Relaxed surfaces of Mg3N7Zr4 (I4/mmm)

Miller indices refer to the conventional cell with roughly a = 3.2 Å, c = 31.3 Å. A slab's termination, or an adsorbate's site, needn't be the most stable one. Unless it was free, the lattice is the bulk crystal's, which may come from another functional.

A (001) slab (Mg3N7Zr4), relaxed in r2SCAN:
14
Lattice="3.2 0 0 0 3.2 0 0 0 28.4236" pbc="T T F"
N 0 0 7.531
Zr 1.6 1.6 7.718
N 1.6 1.6 9.733
Mg 0 0 9.815
N 0 0 11.99
Zr 1.6 1.6 12.056
Mg 0 0 14.212
N 1.6 1.6 14.212
N 0 0 16.434
Zr 1.6 1.6 16.368
Mg 0 0 18.609
N 1.6 1.6 18.691
Zr 1.6 1.6 20.705
N 0 0 20.892
